Relaxed structures: C2/c MgGeO3(110) on R-3 YI3(0001)

3 cells of MgGeO3(110) on 2 of YI3(0001), with [1-12] along [1-210]; the film is strained by +2.6% and −4.6% in the plane and +1.2% along its normal. The learned potential PET-MAD placed the film on the substrate, for up to three pairs of terminations. DFT then relaxed up to 6 Å on each side of the interface, with the rest of the substrate held and the rest of the film rigid, and the same atoms of each slab alone.

The interface (36 Ge, 36 I, 36 Mg, 108 O and 12 Y atoms), relaxed in r2SCAN+rVV10:
228
Lattice="7.5077 0 0 0 13.0037 0 0 0 53.76" pbc="T T F"
I 6.333 2.163 7.159
I 2.461 4.402 7.162
I 6.213 6.431 7.164
I 2.579 8.665 7.159
I 6.215 10.904 7.162
I 2.459 12.933 7.164
Y 7.501 4.33 8.915
Y 3.748 6.497 8.921
Y 3.747 10.832 8.915
Y 7.502 12.999 8.921
I 1.173 2.166 10.669
I 5.04 4.397 10.671
I 1.287 6.433 10.672
I 4.927 8.668 10.669
I 1.286 10.899 10.671
I 5.041 12.934 10.672
I 2.575 0.005 14.122
I 6.215 2.228 14.122
I 2.471 4.269 14.122
I 6.329 6.507 14.122
I 2.461 8.73 14.122
I 6.225 10.771 14.122
Y 3.754 2.167 15.885
Y 0 4.335 15.868
Y 0 8.669 15.885
Y 3.754 10.836 15.868
I 1.283 2.233 17.631
I 5.046 4.274 17.631
I 1.178 6.496 17.631
I 5.037 8.735 17.631
I 1.293 10.776 17.631
I 4.932 12.998 17.631
I 6.159 2.099 21.028
I 2.451 0.044 21.055
I 2.638 4.404 21.084
I 6.31 6.539 21.149
I 2.531 8.646 21.144
I 6.327 10.779 21.086
Y 7.465 0.009 22.769
Y 3.702 2.167 22.806
Y 3.837 6.54 22.875
Y 0.051 8.677 22.894
I 1.186 2.157 24.435
I 5.008 0.079 24.558
I 1.395 6.578 24.61
I 1.151 10.909 24.637
I 4.898 4.28 24.693
I 5.127 8.575 24.687
O 2.52 2.734 27.284
O 7.47 7.102 27.29
O 5.021 11.371 27.277
Mg 3.585 4.263 27.829
Mg 6.073 12.912 27.843
O 7.285 1.601 27.857
O 4.766 5.96 27.886
Mg 1.068 8.585 27.877
O 2.282 10.257 27.882
Ge 1.443 1.882 28.278
Ge 6.429 6.226 28.3
Ge 3.949 10.537 28.29
O 2.271 5.402 28.649
O 4.781 1.059 28.66
O 7.282 9.74 28.679
O 2.031 0.255 28.858
O 7.032 4.599 28.856
O 4.533 8.916 28.883
Mg 6.011 2.596 29.083
Mg 3.501 6.934 29.103
Mg 1.012 11.272 29.096
O 4.407 3.66 29.552
O 1.897 7.983 29.575
O 6.911 12.329 29.557
Ge 3.634 0.293 29.681
Ge 1.13 4.631 29.675
Ge 6.139 8.963 29.697
O 1.392 2.846 29.868
O 6.41 7.181 29.896
O 3.904 11.514 29.874
O 6.454 1.834 30.923
O 3.953 6.165 30.929
O 1.456 10.503 30.93
Ge 6.777 0.08 31.084
Ge 4.276 4.41 31.082
Ge 1.775 8.75 31.096
O 3.551 1.032 31.223
O 1.052 5.364 31.221
O 6.058 9.708 31.234
O 0.918 0.113 31.774
Mg 2.013 2.056 31.847
O 5.923 4.445 31.774
O 3.425 8.78 31.78
Mg 7.021 6.388 31.851
Mg 4.516 10.726 31.853
O 3.217 3.744 32.283
O 0.715 8.08 32.292
O 5.72 12.417 32.285
Ge 6.52 2.874 32.394
Ge 4.021 7.207 32.398
Ge 1.515 11.547 32.398
O 0.633 3.059 32.839
O 5.641 7.393 32.843
O 3.136 11.731 32.843
Mg 4.172 0.447 33.08
Mg 1.669 4.782 33.08
Mg 6.675 9.116 33.08
O 5.38 2.212 33.51
O 2.878 6.546 33.51
O 0.375 10.881 33.51
O 2.669 1.523 33.822
O 0.166 5.858 33.822
O 5.172 10.192 33.822
Mg 3.876 3.287 34.252
Mg 1.374 7.622 34.252
Mg 6.379 11.956 34.252
O 7.435 0.695 34.536
O 4.932 5.03 34.536
O 2.43 9.364 34.536
Ge 1.552 0.891 34.985
O 2.322 4.298 35.016
Ge 6.557 5.226 34.985
O 7.327 8.632 35.016
Ge 4.055 9.56 34.985
O 4.825 12.967 35.016
Mg 6.015 1.699 35.439
Mg 3.512 6.034 35.439
Mg 1.009 10.368 35.439
O 7.144 3.635 35.563
O 4.642 7.969 35.563
O 2.139 12.304 35.563
O 4.429 2.663 36.093
O 1.927 6.997 36.093
O 6.932 11.332 36.093
Ge 1.283 3.663 36.257
Ge 6.288 7.998 36.257
Ge 3.785 12.332 36.257
O 1.624 1.912 36.48
O 6.629 6.246 36.48
O 4.127 10.581 36.48
O 6.527 0.878 37.375
O 4.025 5.213 37.375
O 1.522 9.548 37.375
Ge 4.366 3.461 37.598
Ge 1.864 7.796 37.598
Ge 6.869 12.13 37.598
O 3.721 0.126 37.763
O 1.218 4.461 37.763
O 6.223 8.795 37.763
O 6.013 3.488 38.29
O 3.51 7.822 38.29
O 1.008 12.157 38.29
Mg 2.138 1.093 38.418
Mg 7.143 5.428 38.418
Mg 4.641 9.762 38.418
O 3.327 2.83 38.841
O 0.825 7.165 38.841
O 5.83 11.499 38.841
Ge 6.601 1.898 38.87
Ge 4.099 6.233 38.87
Ge 1.596 10.567 38.87
O 0.718 2.094 39.321
O 5.723 6.429 39.321
O 3.22 10.763 39.321
Mg 1.773 3.84 39.605
Mg 6.778 8.175 39.605
Mg 4.276 12.509 39.605
O 5.484 1.27 40.035
O 2.981 5.605 40.035
O 0.479 9.939 40.035
O 2.773 0.582 40.347
O 0.27 4.916 40.347
O 5.275 9.251 40.347
Mg 3.98 2.346 40.777
Mg 1.477 6.68 40.777
Mg 6.483 11.015 40.777
O 5.036 4.088 41.061
O 2.533 8.423 41.061
O 0.031 12.757 41.061
Ge 6.658 4.258 41.483
Ge 4.156 8.592 41.483
Ge 1.653 12.927 41.483
O 2.439 3.389 41.569
O 7.445 7.724 41.569
O 4.942 12.058 41.569
Mg 6.146 0.743 42.028
Mg 3.643 5.078 42.028
Mg 1.141 9.412 42.028
O 7.251 2.681 42.083
O 4.749 7.016 42.083
O 2.246 11.35 42.083
O 4.609 1.772 42.637
O 2.107 6.106 42.637
O 7.112 10.441 42.637
Ge 1.389 2.722 42.775
Ge 6.394 7.057 42.775
Ge 3.892 11.391 42.775
O 1.722 0.973 42.943
O 6.727 5.308 42.943
O 4.225 9.642 42.943
O 4.268 4.288 44.007
O 1.765 8.623 44.007
O 6.771 12.957 44.007
Ge 4.541 2.505 44.184
Ge 2.038 6.839 44.184
Ge 7.043 11.174 44.184
O 1.257 3.499 44.288
O 6.262 7.834 44.288
O 3.759 12.168 44.288
Mg 2.147 0.206 44.777
Mg 7.152 4.54 44.777
Mg 4.649 8.875 44.777
O 6.142 2.542 45.004
O 3.64 6.876 45.004
O 1.137 11.211 45.004
O 3.39 1.736 45.198
O 0.887 6.071 45.198
O 5.892 10.405 45.198
Ge 6.728 0.918 45.604
Ge 4.226 5.253 45.604
Ge 1.723 9.587 45.604
O 0.889 1.222 46.001
Mg 2.094 2.903 45.974
O 5.894 5.557 46.001
Mg 7.099 7.238 45.974
O 3.392 9.892 46.001
Mg 4.596 11.572 45.974
O 5.661 0.061 46.598
O 3.159 4.396 46.598
O 0.656 8.73 46.598

The strained slab of C2/c MgGeO3(110) alone (36 Ge, 36 Mg and 108 O atoms), relaxed in r2SCAN+rVV10:
180
Lattice="7.5077 0 0 0 13.0037 0 0 0 33.6" pbc="T T F"
O 2.511 2.747 7.122
O 0.008 7.082 7.122
O 5.013 11.416 7.122
O 7.285 1.595 7.723
Mg 3.574 4.244 7.745
O 4.782 5.93 7.723
Mg 1.071 8.579 7.745
O 2.279 10.264 7.723
Mg 6.076 12.913 7.745
Ge 1.446 1.89 8.123
Ge 6.451 6.225 8.123
Ge 3.948 10.559 8.123
O 4.786 1.075 8.536
O 2.284 5.409 8.536
O 7.289 9.744 8.536
O 2.034 0.267 8.717
O 7.04 4.601 8.717
O 4.537 8.936 8.717
Mg 6.03 2.602 8.96
Mg 3.527 6.937 8.96
Mg 1.024 11.271 8.96
O 4.418 3.652 9.435
O 1.915 7.987 9.435
O 6.92 12.321 9.435
Ge 3.633 0.301 9.545
Ge 1.13 4.636 9.545
Ge 6.135 8.97 9.545
O 1.399 2.85 9.722
O 6.404 7.185 9.722
O 3.902 11.52 9.722
O 6.465 1.835 10.794
O 3.962 6.17 10.794
O 1.46 10.504 10.794
Ge 6.784 0.081 10.957
Ge 4.282 4.416 10.957
Ge 1.779 8.75 10.957
O 3.552 1.033 11.089
O 1.05 5.368 11.089
O 6.055 9.702 11.089
O 0.925 0.114 11.644
O 5.93 4.449 11.644
O 3.427 8.783 11.644
Mg 2.015 2.058 11.711
Mg 7.02 6.392 11.711
Mg 4.517 10.727 11.711
O 3.218 3.748 12.15
O 0.715 8.083 12.15
O 5.72 12.417 12.15
Ge 6.525 2.877 12.264
Ge 4.022 7.212 12.264
Ge 1.52 11.546 12.264
O 0.638 3.062 12.705
O 5.644 7.396 12.705
O 3.141 11.731 12.705
Mg 4.172 0.45 12.943
Mg 1.67 4.785 12.943
Mg 6.675 9.119 12.943
O 5.381 2.215 13.373
O 2.878 6.55 13.373
O 0.376 10.884 13.373
O 2.669 1.526 13.685
O 0.167 5.861 13.685
O 5.172 10.195 13.685
Mg 3.877 3.29 14.115
Mg 1.374 7.625 14.115
Mg 6.379 11.96 14.115
O 7.435 0.699 14.399
O 4.933 5.033 14.399
O 2.43 9.368 14.399
Ge 1.553 0.894 14.848
Ge 6.558 5.229 14.848
Ge 4.055 9.564 14.848
O 2.323 4.301 14.879
O 7.328 8.636 14.879
O 4.825 12.97 14.879
Mg 6.015 1.702 15.302
Mg 3.512 6.037 15.302
Mg 1.01 10.371 15.302
O 7.145 3.638 15.426
O 4.642 7.973 15.426
O 2.139 12.307 15.426
O 4.43 2.666 15.956
O 1.927 7 15.956
O 6.932 11.335 15.956
Ge 1.283 3.666 16.12
Ge 6.288 8.001 16.12
Ge 3.785 12.336 16.12
O 1.625 1.915 16.343
O 6.63 6.25 16.343
O 4.127 10.584 16.343
O 6.527 0.882 17.238
O 4.025 5.216 17.238
O 1.522 9.551 17.238
Ge 4.367 3.465 17.461
Ge 1.864 7.799 17.461
Ge 6.869 12.134 17.461
O 3.721 0.13 17.626
O 1.218 4.464 17.626
O 6.223 8.799 17.626
O 6.013 3.491 18.153
O 3.511 7.826 18.153
O 1.008 12.16 18.153
Mg 2.138 1.096 18.281
Mg 7.143 5.431 18.281
Mg 4.641 9.765 18.281
Ge 6.602 1.901 18.733
O 3.327 2.833 18.704
Ge 4.099 6.236 18.733
O 0.825 7.168 18.704
Ge 1.596 10.571 18.733
O 5.83 11.502 18.704
O 0.718 2.098 19.184
O 5.724 6.432 19.184
O 3.221 10.767 19.184
Mg 1.773 3.843 19.468
Mg 6.779 8.178 19.468
Mg 4.276 12.512 19.468
O 5.484 1.274 19.898
O 2.982 5.608 19.898
O 0.479 9.943 19.898
O 2.773 0.585 20.21
O 0.27 4.919 20.21
O 5.276 9.254 20.21
Mg 3.98 2.349 20.64
Mg 1.478 6.683 20.64
Mg 6.483 11.018 20.64
O 5.036 4.091 20.924
O 2.534 8.426 20.924
O 0.031 12.761 20.924
Ge 6.659 4.261 21.346
Ge 4.156 8.595 21.346
Ge 1.654 12.93 21.346
O 2.44 3.392 21.432
O 7.445 7.727 21.432
O 4.942 12.062 21.432
Mg 6.146 0.746 21.891
O 7.252 2.684 21.946
Mg 3.644 5.081 21.891
O 4.749 7.019 21.946
Mg 1.141 9.415 21.891
O 2.247 11.354 21.946
O 4.61 1.775 22.5
O 2.107 6.11 22.5
O 7.112 10.444 22.5
Ge 1.389 2.725 22.638
Ge 6.395 7.06 22.638
Ge 3.892 11.395 22.638
O 1.723 0.977 22.806
O 6.728 5.311 22.806
O 4.225 9.646 22.806
O 4.268 4.292 23.87
O 1.766 8.626 23.87
O 6.771 12.961 23.87
Ge 4.541 2.508 24.047
Ge 2.039 6.843 24.047
Ge 7.044 11.177 24.047
O 1.257 3.503 24.151
O 6.262 7.837 24.151
O 3.76 12.172 24.151
Mg 2.147 0.209 24.64
Mg 7.152 4.544 24.64
Mg 4.65 8.878 24.64
O 6.143 2.545 24.867
O 3.64 6.879 24.867
O 1.137 11.214 24.867
O 3.39 1.739 25.061
O 0.888 6.074 25.061
O 5.893 10.409 25.061
Ge 6.729 0.922 25.467
Ge 4.226 5.256 25.467
Ge 1.723 9.591 25.467
Mg 2.094 2.906 25.837
Mg 7.099 7.241 25.837
Mg 4.597 11.576 25.837
O 0.89 1.226 25.864
O 5.895 5.56 25.864
O 3.392 9.895 25.864
O 5.662 0.064 26.462
O 3.159 4.399 26.462
O 0.656 8.733 26.462
